Relaxed structures: Y5P4Sb

Films of Y5P4Sb with (11-20) faces were cut to different thicknesses. Each has the bulk's composition, and bare surfaces. Indices refer to the conventional cell of the ordered crystal (R-3m). The in-plane lattice was held at the bulk's, and all atoms relaxed.

The (11-20) surface of Y5P4Sb (R-3m), 4.0 Å film, relaxed in r2SCAN:
20
Lattice="17.0696 -0.0074 0 -0.963 6.9672 0 0 0 15.0006" pbc="T T F"
Sb 8.535 -0.004 6.032
P 1.488 1.431 6.505
P 14.618 5.529 6.505
P 11.644 2.694 6.571
P 4.463 4.266 6.571
Y 13.625 0.642 6.784
Y 6.418 2.253 6.794
Y -0.482 3.484 6.823
Y 9.689 4.707 6.794
Y 2.482 6.318 6.784
Y 0 0 8.177
Y 10.17 1.223 8.207
Y 2.963 2.835 8.217
Y 13.143 4.125 8.217
Y 5.936 5.736 8.207
P 4.944 0.782 8.429
P 11.162 6.178 8.429
P 15.1 2.045 8.495
P 1.007 4.914 8.495
Sb 8.053 3.48 8.969

The (11-20) surface of Y5P4Sb (R-3m), 4.0 Å film, relaxed in PBEsol:
20
Lattice="16.8723 0.0001 0 -0.9488 6.8647 0 0 0 15.0006" pbc="T T F"
Sb 8.436 0 6.037
P 1.473 1.414 6.517
P 14.451 5.451 6.517
P 11.509 2.643 6.587
P 4.415 4.222 6.587
Y 13.468 0.631 6.77
Y 6.35 2.241 6.777
Y -0.474 3.432 6.809
Y 9.574 4.624 6.777
Y 2.456 6.234 6.77
Y 0 0 8.191
Y 10.048 1.192 8.224
Y 2.93 2.802 8.231
Y 12.993 4.063 8.231
Y 5.875 5.673 8.224
P 4.889 0.789 8.414
P 11.035 6.075 8.414
P 14.925 2.018 8.484
P 0.998 4.847 8.484
Sb 7.962 3.432 8.963

The (11-20) surface of Y5P4Sb (R-3m), 6.0 Å film, relaxed in r2SCAN:
30
Lattice="17.0696 -0.0074 0 -0.963 6.9672 0 0 0 17.0012" pbc="T T F"
Sb 8.535 -0.004 6.081
P 1.484 1.43 6.47
Y 6.247 2.227 6.532
P 11.699 2.66 6.481
P 4.407 4.3 6.481
Y 9.859 4.732 6.532
P 14.623 5.53 6.47
Y 13.673 0.619 6.665
Y -0.482 3.484 6.651
Y 2.434 6.341 6.665
Y 0 0 8.501
P 4.924 0.792 8.501
Y 10.251 1.314 8.501
P 15.127 2.055 8.501
Y 2.926 2.84 8.501
Sb 8.053 3.48 8.501
Y 13.181 4.12 8.501
P 0.98 4.905 8.501
Y 5.855 5.646 8.501
P 11.182 6.168 8.501
Y 13.673 0.619 10.336
Y -0.482 3.484 10.35
Y 2.434 6.341 10.336
P 1.484 1.43 10.531
Y 6.247 2.227 10.469
P 11.699 2.66 10.52
P 4.407 4.3 10.52
Y 9.859 4.732 10.469
P 14.623 5.53 10.531
Sb 8.535 -0.004 10.92

The (11-20) surface of Y5P4Sb (R-3m), 6.0 Å film, relaxed in PBEsol:
30
Lattice="16.8723 0.0001 0 -0.9488 6.8647 0 0 0 17.0012" pbc="T T F"
Sb 8.436 0 6.103
P 1.467 1.414 6.493
P 11.555 2.618 6.498
P 4.369 4.246 6.498
P 14.457 5.451 6.493
Y 6.172 2.183 6.554
Y 9.751 4.682 6.554
Y 13.516 0.615 6.682
Y -0.474 3.432 6.671
Y 2.408 6.25 6.682
Y 0 0 8.501
P 4.864 0.784 8.501
Y 10.14 1.298 8.501
P 14.951 2.03 8.501
Y 2.893 2.803 8.501
Sb 7.962 3.432 8.501
Y 13.031 4.062 8.501
P 0.972 4.835 8.501
Y 5.784 5.567 8.501
P 11.06 6.081 8.501
Y 13.516 0.615 10.32
Y -0.474 3.432 10.33
Y 2.408 6.25 10.32
Y 6.172 2.183 10.448
Y 9.751 4.682 10.448
P 1.467 1.414 10.508
P 11.555 2.618 10.503
P 4.369 4.246 10.503
P 14.457 5.451 10.508
Sb 8.436 0 10.898

The (11-20) surface of Y5P4Sb (R-3m), 8.0 Å film, relaxed in r2SCAN:
40
Lattice="17.0696 -0.0074 0 -0.963 6.9672 0 0 0 19.0019" pbc="T T F"
Sb 8.535 -0.004 6.031
P 1.473 1.417 6.504
P 11.737 2.728 6.471
P 4.37 4.232 6.471
P 14.633 5.543 6.504
Y 6.297 2.178 6.559
Y 9.809 4.782 6.559
Y 13.658 0.646 6.723
Y -0.482 3.484 6.729
Y 2.449 6.314 6.723
Y 10.242 1.34 8.281
Y 5.865 5.62 8.281
Y 0 0 8.358
Y 2.95 2.819 8.366
Y 13.157 4.141 8.366
P 4.939 0.761 8.46
P 15.113 2.066 8.495
Sb 8.053 3.48 8.495
P 0.993 4.893 8.495
P 11.168 6.199 8.46
Sb 8.535 -0.004 10.507
P 1.475 1.41 10.507
P 11.649 2.716 10.542
P 4.457 4.244 10.542
P 14.632 5.55 10.507
Y 13.638 0.657 10.635
Y -0.482 3.484 10.644
Y 2.468 6.303 10.635
Y 6.347 2.136 10.721
Y 9.76 4.824 10.721
Y 0 0 12.272
Y 2.93 2.83 12.279
Y 13.176 4.129 12.279
Y 10.291 1.298 12.443
Y 5.816 5.662 12.443
P 4.851 0.749 12.531
P 15.115 2.06 12.497
P 0.992 4.9 12.497
P 11.255 6.211 12.531
Sb 8.053 3.48 12.97

The (11-20) surface of Y5P4Sb (R-3m), 8.0 Å film, relaxed in PBEsol:
40
Lattice="16.8723 0.0001 0 -0.9488 6.8647 0 0 0 19.0019" pbc="T T F"
Sb 8.436 0 6.095
P 1.459 1.405 6.538
P 11.599 2.674 6.495
P 4.325 4.191 6.495
P 14.464 5.46 6.538
Y 6.198 2.153 6.59
Y 9.726 4.712 6.59
Y 13.513 0.634 6.757
Y -0.474 3.432 6.765
Y 2.41 6.231 6.757
Y 10.152 1.328 8.338
Y 5.771 5.537 8.338
Y 0 0 8.393
Y 2.908 2.789 8.403
Y 13.015 4.076 8.403
P 4.874 0.761 8.495
P 14.942 2.038 8.526
Sb 7.962 3.432 8.506
P 0.982 4.827 8.526
P 11.049 6.104 8.495
Sb 8.436 0 10.496
P 1.456 1.395 10.476
P 11.523 2.672 10.507
P 4.4 4.193 10.507
P 14.467 5.47 10.476
Y 13.49 0.644 10.599
Y -0.474 3.432 10.609
Y 2.434 6.221 10.599
Y 6.246 2.104 10.663
Y 9.678 4.76 10.663
Y 0 0 12.237
Y 2.885 2.799 12.245
Y 13.039 4.066 12.245
Y 10.2 1.279 12.411
Y 5.723 5.585 12.411
P 4.799 0.759 12.507
P 14.938 2.028 12.464
P 0.985 4.837 12.464
P 11.124 6.106 12.507
Sb 7.962 3.432 12.907
